Relaxed structures from a DFT study of these cases:
- MoO2Cl2 adsorbed on a full inhibitor layer of butyltrihydroxysilane (bound by Si(nBu)(OH)3 → SiC4H11O3* + ½ H2; 5.6 per nm²) on bare TiN(100)
- the reaction [C4H10O3Si]H* + MoO2Cl2 → [C4H10O3Si]MoOCl2(OH)* at a full inhibitor layer of butyltrihydroxysilane (bound by Si(nBu)(OH)3 → SiC4H11O3* + ½ H2; 5.6 per nm²) on bare TiN(100)
- the reaction MoO2Cl2 → MoO2Cl* + Cl* at a full inhibitor layer of butyltrihydroxysilane (bound by Si(nBu)(OH)3 → SiC4H11O3* + ½ H2; 5.6 per nm²) on bare TiN(100)
- MoO2Cl2 adsorbed on a full inhibitor layer of butyltrihydroxysilane (bound by Si(nBu)(OH)3 → SiC4H11O3* + ½ H2; 5.6 per nm²), less one molecule per cell, on bare TiN(100)
- the reaction [C4H10O3Si]H* + MoO2Cl2 → [C4H10O3Si]MoOCl2(OH)* at a full inhibitor layer of butyltrihydroxysilane (bound by Si(nBu)(OH)3 → SiC4H11O3* + ½ H2; 5.6 per nm²), less one molecule per cell, on bare TiN(100)
- the reaction MoO2Cl2 → MoO2Cl2* (between the inhibitors) at a full inhibitor layer of butyltrihydroxysilane (bound by Si(nBu)(OH)3 → SiC4H11O3* + ½ H2; 5.6 per nm²), less one molecule per cell, on bare TiN(100)
- the reaction MoO2Cl2 → MoO2Cl* + Cl* at a full inhibitor layer of butyltrihydroxysilane (bound by Si(nBu)(OH)3 → SiC4H11O3* + ½ H2; 5.6 per nm²), less one molecule per cell, on bare TiN(100)

They can include metastable forms and reference structures, such as a clean host or a free molecule. Learned potentials proposed many of the starting structures, and made any amorphous part.

A slab (C36H99N80O27Si9Ti80), relaxed in r2SCAN+rVV10 with the first 80 atoms held:
331
Lattice="13.3585 0 0 0 13.3585 0 0 0 30" pbc="T T F"
N 0 0 6
N 6.679 0 6
Ti 4.676 0.668 6
Ti 11.355 0.668 6
N 2.672 1.336 6
N 9.351 1.336 6
Ti 0.668 2.004 6
Ti 7.347 2.004 6
N 5.343 2.672 6
N 12.023 2.672 6
Ti 3.34 3.34 6
Ti 10.019 3.34 6
N 1.336 4.008 6
N 8.015 4.008 6
Ti 6.011 4.676 6
Ti 12.691 4.676 6
N 4.008 5.343 6
N 10.687 5.343 6
Ti 2.004 6.011 6
Ti 8.683 6.011 6
N 0 6.679 6
N 6.679 6.679 6
Ti 4.676 7.347 6
Ti 11.355 7.347 6
N 2.672 8.015 6
N 9.351 8.015 6
Ti 0.668 8.683 6
Ti 7.347 8.683 6
N 5.343 9.351 6
N 12.023 9.351 6
Ti 3.34 10.019 6
Ti 10.019 10.019 6
N 1.336 10.687 6
N 8.015 10.687 6
Ti 6.011 11.355 6
Ti 12.691 11.355 6
N 4.008 12.023 6
N 10.687 12.023 6
Ti 2.004 12.691 6
Ti 8.683 12.691 6
Ti 0 0 8.112
Ti 6.679 0 8.112
N 4.676 0.668 8.112
N 11.355 0.668 8.112
Ti 2.672 1.336 8.112
Ti 9.351 1.336 8.112
N 0.668 2.004 8.112
N 7.347 2.004 8.112
Ti 5.343 2.672 8.112
Ti 12.023 2.672 8.112
N 3.34 3.34 8.112
N 10.019 3.34 8.112
Ti 1.336 4.008 8.112
Ti 8.015 4.008 8.112
N 6.011 4.676 8.112
N 12.691 4.676 8.112
Ti 4.008 5.343 8.112
Ti 10.687 5.343 8.112
N 2.004 6.011 8.112
N 8.683 6.011 8.112
Ti 0 6.679 8.112
Ti 6.679 6.679 8.112
N 4.676 7.347 8.112
N 11.355 7.347 8.112
Ti 2.672 8.015 8.112
Ti 9.351 8.015 8.112
N 0.668 8.683 8.112
N 7.347 8.683 8.112
Ti 5.343 9.351 8.112
Ti 12.023 9.351 8.112
N 3.34 10.019 8.112
N 10.019 10.019 8.112
Ti 1.336 10.687 8.112
Ti 8.015 10.687 8.112
N 6.011 11.355 8.112
N 12.691 11.355 8.112
Ti 4.008 12.023 8.112
Ti 10.687 12.023 8.112
N 2.004 12.691 8.112
N 8.683 12.691 8.112
N 0.006 0 10.241
Ti 4.686 0.675 10.249
Ti 11.369 0.686 10.209
N 9.353 1.336 10.23
Ti 0.674 2.003 10.245
Ti 7.344 2.003 10.226
Ti 3.341 3.335 10.23
Ti 10.011 3.338 10.237
N 1.339 4.007 10.248
Ti 6.011 4.683 10.244
Ti 12.693 4.662 10.226
N 10.689 5.338 10.243
Ti 2 6.015 10.241
Ti 8.684 6.011 10.218
N 6.678 6.679 10.247
Ti 4.672 7.349 10.219
Ti 11.365 7.341 10.226
N 2.67 8.018 10.249
N 9.354 8.008 10.243
Ti 0.666 8.68 10.226
Ti 7.338 8.674 10.214
N 12.027 9.35 10.234
Ti 3.325 10.029 10.238
Ti 10.025 9.992 10.206
N 8.016 10.685 10.243
Ti 12.72 11.349 10.227
Ti 6.003 11.362 10.217
N 10.688 12.02 10.228
Ti 2.013 12.697 10.23
Ti 8.658 12.708 10.218
N 6.676 0.003 10.266
N 2.677 1.336 10.276
N 5.345 2.678 10.254
N 12.023 2.672 10.267
N 8.013 4.009 10.265
N 4.006 5.345 10.267
N 0 6.674 10.267
N 5.336 9.357 10.254
N 1.34 10.688 10.27
N 4.008 12.029 10.251
Ti 8.018 10.669 12.25
Ti 10.681 12.016 12.194
N 11.352 0.633 12.281
N 4.687 0.686 12.347
Ti 9.352 1.319 12.287
N 0.662 2.007 12.343
N 7.359 1.993 12.289
Ti 5.349 2.678 12.341
N 3.347 3.33 12.29
N 10.006 3.335 12.332
Ti 1.329 4.005 12.331
N 6.008 4.705 12.336
N 12.694 4.652 12.288
Ti 10.686 5.326 12.321
N 1.991 6.026 12.327
N 8.687 6.003 12.28
Ti 6.687 6.715 12.331
N 11.352 7.347 12.308
N 4.68 7.35 12.281
Ti 2.665 8.027 12.332
N 0.667 8.676 12.298
N 7.347 8.701 12.272
Ti 12.016 9.359 12.31
N 3.32 10.042 12.318
N 10.018 10.034 12.311
N 6.037 11.351 12.283
N 12.669 11.365 12.326
Ti 4.026 12.042 12.337
N 2.013 12.681 12.298
N 8.699 12.668 12.329
Ti 0.001 13.356 12.319
Ti 12.008 2.645 12.423
Ti 8.019 4.022 12.418
Ti 4.014 5.358 12.418
Ti 13.352 6.68 12.429
Ti 9.386 8.016 12.37
Ti 5.322 9.367 12.398
Ti 1.323 10.698 12.433
Ti 2.676 1.336 12.453
Ti 6.719 13.353 12.464
O 9.315 7.992 14.313
O 5.158 9.41 14.329
O 2.554 1.212 14.427
O 11.798 2.422 14.393
O 7.886 3.97 14.395
O 1.504 4.081 14.429
O 3.856 5.309 14.383
O 10.854 5.334 14.415
O 13.188 6.589 14.402
O 6.854 7.084 14.426
O 2.868 8.125 14.435
O 12.103 9.396 14.415
O 1.096 10.659 14.448
O 4.323 12.127 14.433
O 6.744 13.312 14.421
O 0.174 0.03 14.452
O 9.453 1.167 14.456
O 5.507 2.845 14.46
H 8.605 0.816 14.789
H 10.473 4.553 14.932
H 11.712 8.611 14.938
H 6.561 9.775 14.852
H 12.992 12.718 14.944
H 5.181 2.045 15.003
H 1.1 3.313 14.967
H 6.552 6.312 15.011
H 2.468 7.362 14.981
O 7.539 9.705 15.046
H 3.848 11.427 14.981
H 12.992 2.316 15.234
H 8.99 3.676 15.201
H 5.044 5.259 15.186
H 0.988 6.426 15.242
H 10.308 7.669 15.208
Si 7.946 8.121 15.152
H 3.803 1 15.298
Si 6.604 3.716 15.348
Si 2.61 4.916 15.334
Si 11.939 6.176 15.345
Si 3.968 8.99 15.324
Si 13.213 10.188 15.346
H 2.298 10.462 15.29
Si 5.483 12.917 15.343
Si 1.294 0.856 15.371
Si 10.554 2.068 15.355
O 5.92 5.156 15.724
O 4.68 0.933 15.805
O 0.506 2.246 15.77
O 9.838 3.472 15.769
O 1.857 6.307 15.784
O 11.155 7.538 15.8
O 3.162 10.339 15.817
O 12.374 11.562 15.833
H 11.423 11.433 15.897
H 5.035 7.151 16.49
H 3.408 2.995 16.621
H 12.649 4.215 16.63
H 0.931 8.382 16.594
H 6.581 11.13 16.584
H 11.449 0.199 16.653
H 7.306 1.819 16.734
C 4.637 8.118 16.808
C 0.209 9.166 16.848
C 5.833 11.886 16.844
H 2.032 12.32 16.768
C 1.823 0.022 16.946
C 11.061 1.191 16.899
C 7.101 2.879 16.929
C 3.129 4.026 16.867
C 12.409 5.255 16.877
H 8.772 6.614 16.871
C 8.157 7.523 16.902
H 12.625 8.638 17.033
H 4.899 11.342 17.036
H 5.517 8.713 17.096
H 2.802 0.461 17.179
H 8.077 3.317 17.164
H 4.067 4.506 17.169
H 13.35 5.689 17.231
H 11.919 1.74 17.303
H 7.18 7.199 17.275
H 9.072 0.633 17.562
H 9.805 8.739 17.599
H 10.418 4.919 17.685
H 1.236 3.537 17.807
H 2.86 7.356 17.777
H 8.23 9.478 17.829
C 8.769 8.524 17.886
C 9.97 1.113 17.97
C 11.386 5.31 18.017
C 3.76 7.919 18.044
H 7.236 13.028 18.041
H 13.342 13.001 18.028
H 5.306 2.426 18.058
C 2.168 4.05 18.059
H 1.643 10.227 18.075
C 6.24 12.584 18.143
C 0.92 0.192 18.172
H 9.671 2.129 18.238
C 6.216 3.023 18.168
C 0.62 9.846 18.155
H 0.637 1.246 18.283
H 5.893 4.065 18.267
H 1.894 5.086 18.289
H 11.218 6.356 18.3
H 11.298 11.977 18.29
H 5.556 0.054 18.363
H 3.42 8.889 18.424
H 13.338 10.713 18.352
H 4.87 6.22 18.741
H 9.578 11.79 18.659
H 12.025 3.48 18.944
H 3.087 2.385 19.046
C 10.52 12.217 19.02
C 4.509 7.174 19.146
H 1.133 7.996 19.12
H 6.881 10.753 19.066
C 10.388 0.361 19.23
C 11.854 4.524 19.237
C 2.783 3.408 19.296
C 8.742 8.012 19.323
C 0.516 8.876 19.329
C 6.247 11.611 19.319
H 1.941 12.053 19.329
H 7.305 1.589 19.35
C 6.951 2.62 19.444
H 9.229 7.032 19.357
H 5.406 7.746 19.411
H 12.841 8.51 19.389
H 5.234 11.208 19.445
H 7.849 3.241 19.54
C 1.584 13.079 19.462
H 2.477 0.33 19.648
H 11.336 0.773 19.596
H 3.705 3.939 19.553
H 12.829 4.909 19.554
H 7.7 7.84 19.619
H 10.777 11.701 19.947
H 9.648 0.551 20.014
H 10.451 9.139 20.03
H 9.895 4.191 20.104
H 2.766 6.362 20.142
H 0.911 2.884 20.252
C 9.409 8.958 20.309
H 8.905 9.928 20.329
C 10.874 4.578 20.399
C 3.669 6.926 20.389
C 1.849 3.388 20.496
H 13.123 12.531 20.497
H 7.753 12.592 20.53
H 5.204 2.14 20.639
H 1.943 9.875 20.623
C 6.724 12.234 20.622
C 6.102 2.76 20.699
H 10.73 5.606 20.742
C 0.92 9.49 20.661
C 0.65 13.148 20.661
H 0.308 0.812 20.838
H 5.776 3.794 20.839
H 1.598 4.402 20.818
H 3.354 7.866 20.846
H 0.267 10.325 20.922
H 6.103 13.088 20.902
H 4.219 6.356 21.141
H 11.223 3.989 21.249
H 2.297 2.871 21.346
H 9.399 8.558 21.325
H 6.696 11.517 21.445
H 0.87 8.759 21.471
H 6.656 2.461 21.592
H 1.136 12.798 21.574

A slab (C36Cl2H99MoN80O29Si9Ti80), relaxed in r2SCAN+rVV10 with the first 80 atoms held:
336
Lattice="13.3585 0 0 0 13.3585 0 0 0 30" pbc="T T F"
N 0 0 6
N 6.679 0 6
Ti 4.676 0.668 6
Ti 11.355 0.668 6
N 2.672 1.336 6
N 9.351 1.336 6
Ti 0.668 2.004 6
Ti 7.347 2.004 6
N 5.343 2.672 6
N 12.023 2.672 6
Ti 3.34 3.34 6
Ti 10.019 3.34 6
N 1.336 4.008 6
N 8.015 4.008 6
Ti 6.011 4.676 6
Ti 12.691 4.676 6
N 4.008 5.343 6
N 10.687 5.343 6
Ti 2.004 6.011 6
Ti 8.683 6.011 6
N 0 6.679 6
N 6.679 6.679 6
Ti 4.676 7.347 6
Ti 11.355 7.347 6
N 2.672 8.015 6
N 9.351 8.015 6
Ti 0.668 8.683 6
Ti 7.347 8.683 6
N 5.343 9.351 6
N 12.023 9.351 6
Ti 3.34 10.019 6
Ti 10.019 10.019 6
N 1.336 10.687 6
N 8.015 10.687 6
Ti 6.011 11.355 6
Ti 12.691 11.355 6
N 4.008 12.023 6
N 10.687 12.023 6
Ti 2.004 12.691 6
Ti 8.683 12.691 6
Ti 0 0 8.112
Ti 6.679 0 8.112
N 4.676 0.668 8.112
N 11.355 0.668 8.112
Ti 2.672 1.336 8.112
Ti 9.351 1.336 8.112
N 0.668 2.004 8.112
N 7.347 2.004 8.112
Ti 5.343 2.672 8.112
Ti 12.023 2.672 8.112
N 3.34 3.34 8.112
N 10.019 3.34 8.112
Ti 1.336 4.008 8.112
Ti 8.015 4.008 8.112
N 6.011 4.676 8.112
N 12.691 4.676 8.112
Ti 4.008 5.343 8.112
Ti 10.687 5.343 8.112
N 2.004 6.011 8.112
N 8.683 6.011 8.112
Ti 0 6.679 8.112
Ti 6.679 6.679 8.112
N 4.676 7.347 8.112
N 11.355 7.347 8.112
Ti 2.672 8.015 8.112
Ti 9.351 8.015 8.112
N 0.668 8.683 8.112
N 7.347 8.683 8.112
Ti 5.343 9.351 8.112
Ti 12.023 9.351 8.112
N 3.34 10.019 8.112
N 10.019 10.019 8.112
Ti 1.336 10.687 8.112
Ti 8.015 10.687 8.112
N 6.011 11.355 8.112
N 12.691 11.355 8.112
Ti 4.008 12.023 8.112
Ti 10.687 12.023 8.112
N 2.004 12.691 8.112
N 8.683 12.691 8.112
Ti 4.676 0.675 10.234
Ti 11.359 0.668 10.218
N 9.35 1.338 10.234
Ti 0.663 2.001 10.243
Ti 7.341 2.003 10.218
N 5.343 2.678 10.245
Ti 3.339 3.336 10.223
Ti 10.014 3.346 10.238
N 1.336 4.005 10.247
Ti 6.017 4.686 10.24
Ti 12.691 4.667 10.227
N 10.689 5.344 10.249
Ti 2.005 6.014 10.238
Ti 8.688 6.02 10.231
Ti 4.685 7.347 10.219
Ti 11.359 7.348 10.245
Ti 0.673 8.68 10.227
Ti 7.353 8.682 10.217
N 5.343 9.355 10.249
Ti 3.333 10.024 10.231
Ti 10.024 10.002 10.216
N 8.018 10.689 10.227
Ti 12.707 11.345 10.237
Ti 6.01 11.364 10.205
N 4.006 12.027 10.242
N 10.685 12.018 10.232
Ti 2 12.689 10.222
Ti 8.666 12.7 10.213
N 13.357 13.354 10.247
N 6.673 0.007 10.255
N 2.668 1.334 10.269
N 12.018 2.669 10.267
N 8.015 4.012 10.267
N 4.01 5.344 10.264
N 0.002 6.677 10.268
N 6.686 6.683 10.261
N 2.678 8.015 10.251
N 9.358 8.013 10.267
N 12.028 9.348 10.255
N 1.341 10.684 10.268
N 6.01 11.368 12.235
N 11.344 0.641 12.278
N 4.67 0.687 12.324
Ti 9.337 1.328 12.294
N 0.648 2.002 12.339
N 7.348 1.993 12.273
Ti 5.34 2.673 12.328
N 3.343 3.323 12.276
N 10.004 3.342 12.326
Ti 1.329 4.001 12.331
N 12.696 4.649 12.282
N 6.014 4.704 12.325
Ti 10.689 5.338 12.332
N 2.005 6.021 12.324
N 8.693 6.013 12.307
N 4.699 7.345 12.278
N 11.353 7.357 12.336
Ti 2.691 8.022 12.339
N 0.689 8.668 12.295
N 7.353 8.699 12.269
N 3.342 10.035 12.316
N 10.02 10.013 12.29
Ti 8.006 10.707 12.316
N 12.691 11.353 12.322
Ti 4.017 12.039 12.327
Ti 10.676 12.008 12.278
N 2.005 12.673 12.283
N 8.664 12.703 12.284
Ti 13.344 13.338 12.33
Ti 2.654 1.333 12.436
Ti 12.003 2.64 12.434
Ti 8.017 4.02 12.43
Ti 4.022 5.349 12.419
Ti 0.018 6.675 12.431
Ti 6.702 6.715 12.363
Ti 5.348 9.36 12.414
Ti 12.047 9.358 12.354
Ti 6.696 0.009 12.509
Ti 9.368 8.042 12.473
Ti 1.346 10.689 12.46
O 5.344 9.375 14.315
O 7.752 10.726 14.293
O 2.471 1.197 14.39
O 11.773 2.427 14.391
O 5.502 2.804 14.4
O 7.881 3.935 14.379
O 1.525 4.048 14.416
O 3.888 5.243 14.36
O 10.888 5.342 14.419
O 13.256 6.544 14.372
O 3.016 8.087 14.43
O 9.245 8.078 14.417
O 1.249 10.597 14.424
O 4.247 12.129 14.392
O 6.612 13.335 14.408
O 9.375 1.303 14.45
O 6.883 7.011 14.525
O 12.29 9.41 14.472
H 6.929 10.216 14.481
O 0.111 13.334 14.478
Cl 10.49 11.886 14.704
H 8.744 0.677 14.84
H 5.1 2.022 14.948
H 3.882 11.345 14.945
H 1.095 3.286 14.955
H 10.495 4.565 14.952
H 6.527 6.21 15.027
H 2.608 7.329 14.973
H 11.864 8.636 14.99
H 13.057 12.609 15.021
H 3.664 1.051 15.201
H 12.952 2.33 15.206
H 9.012 3.692 15.214
H 5.063 5.142 15.203
H 1.079 6.393 15.205
H 2.48 10.386 15.243
Si 6.611 3.606 15.331
Si 2.649 4.855 15.326
Si 12.009 6.154 15.33
H 10.426 7.723 15.255
Si 4.159 8.925 15.316
Si 5.338 12.956 15.339
Si 1.229 0.84 15.368
Si 10.538 2.084 15.381
Si 0.101 10.078 15.443
Si 8.049 7.748 15.495
O 4.549 0.995 15.719
O 0.472 2.251 15.738
O 9.864 3.525 15.77
O 5.917 5.026 15.756
O 1.937 6.268 15.752
O 11.29 7.555 15.757
O 3.353 10.295 15.758
Mo 8.818 10.786 15.983
O 7.7 9.153 16.237
O 12.889 11.446 16.176
H 8.716 5.561 16.43
H 7.355 1.626 16.526
H 5.019 7.007 16.521
H 1.033 8.039 16.491
H 3.432 2.921 16.59
H 12.808 4.214 16.563
H 6.066 11.061 16.682
H 12.072 11.279 16.678
H 2.022 12.344 16.729
H 11.112 0.148 16.773
C 7.099 2.647 16.841
C 12.531 5.237 16.843
C 8.55 6.564 16.834
C 4.726 8.018 16.819
C 0.719 9.022 16.836
C 1.78 0.034 16.934
C 11.021 1.223 16.947
C 3.166 3.951 16.851
C 5.695 12.068 16.915
O 8.463 12.164 16.852
H 5.664 8.51 17.106
H 1.647 9.531 17.124
H 2.74 0.504 17.176
H 12.029 1.579 17.186
H 8.047 3.089 17.162
H 4.112 4.415 17.152
H 0.113 5.704 17.157
H 9.53 6.925 17.157
H 6.571 12.592 17.299
Cl 10.356 9.879 17.489
H 5.223 2.111 17.789
H 1.273 3.48 17.806
H 10.632 4.751 17.773
H 6.672 6.096 17.808
H 2.861 7.453 17.766
H 3.797 11.452 17.797
H 9.102 1.115 17.927
H 12.302 8.336 17.864
C 11.585 5.207 18.048
C 3.802 7.934 18.039
H 13.26 13.04 17.966
C 10.097 1.511 18.137
C 6.165 2.596 18.055
C 2.222 3.959 18.059
C 7.651 6.499 18.072
C 13.219 8.876 18.097
C 4.711 11.976 18.082
C 0.875 0.131 18.168
H 9.986 2.594 18.241
H 1.984 4.994 18.33
H 0.688 1.185 18.407
H 5.914 3.618 18.362
H 11.358 6.232 18.361
H 7.485 7.515 18.447
H 3.547 8.944 18.38
H 4.415 12.983 18.395
H 12.908 9.864 18.454
H 8.476 4.649 18.788
H 4.713 6.158 18.812
H 11.119 12.281 18.813
H 7.099 0.856 18.908
H 12.451 3.429 18.876
H 0.876 7.161 18.898
H 5.699 10.262 18.916
H 3.109 2.23 18.962
H 1.754 11.768 19.09
C 6.793 1.858 19.235
C 12.203 4.443 19.215
C 8.259 5.65 19.182
C 4.452 7.158 19.18
C 0.57 8.16 19.235
C 2.845 3.253 19.257
C 5.369 11.252 19.257
H 9.445 12.442 19.307
H 5.403 7.635 19.437
C 1.503 12.798 19.372
C 10.571 0.928 19.466
H 7.714 2.372 19.533
H 3.793 3.744 19.504
H 13.158 4.911 19.476
H 9.227 6.076 19.463
H 1.493 8.689 19.487
H 6.283 11.788 19.54
C 10.462 12.771 19.534
H 2.456 13.284 19.607
H 11.603 1.244 19.659
H 4.951 1.195 20.176
H 10.37 3.876 20.233
H 6.416 5.073 20.177
H 2.668 6.492 20.228
H 12.12 7.513 20.24
H 3.55 10.556 20.218
H 9.964 1.366 20.267
H 1.008 2.711 20.278
C 5.867 1.733 20.437
C 7.38 5.529 20.418
C 3.602 7.02 20.434
H 13.052 12.227 20.415
C 1.955 3.213 20.49
C 11.322 4.363 20.453
C 13.05 8.039 20.471
C 4.464 11.101 20.471
H 10.727 12.395 20.524
C 0.614 12.78 20.606
H 5.575 2.714 20.818
H 1.721 4.221 20.842
H 11.101 5.358 20.847
H 0.336 0.434 20.911
H 7.178 6.51 20.856
H 3.344 7.997 20.851
H 12.778 9.027 20.853
H 4.165 12.074 20.867
H 11.812 3.793 21.246
H 7.856 4.913 21.185
H 4.137 6.461 21.205
H 6.349 1.189 21.252
H 2.441 2.679 21.309
H 0.195 7.496 21.274
H 4.965 10.555 21.273
H 1.121 12.307 21.45
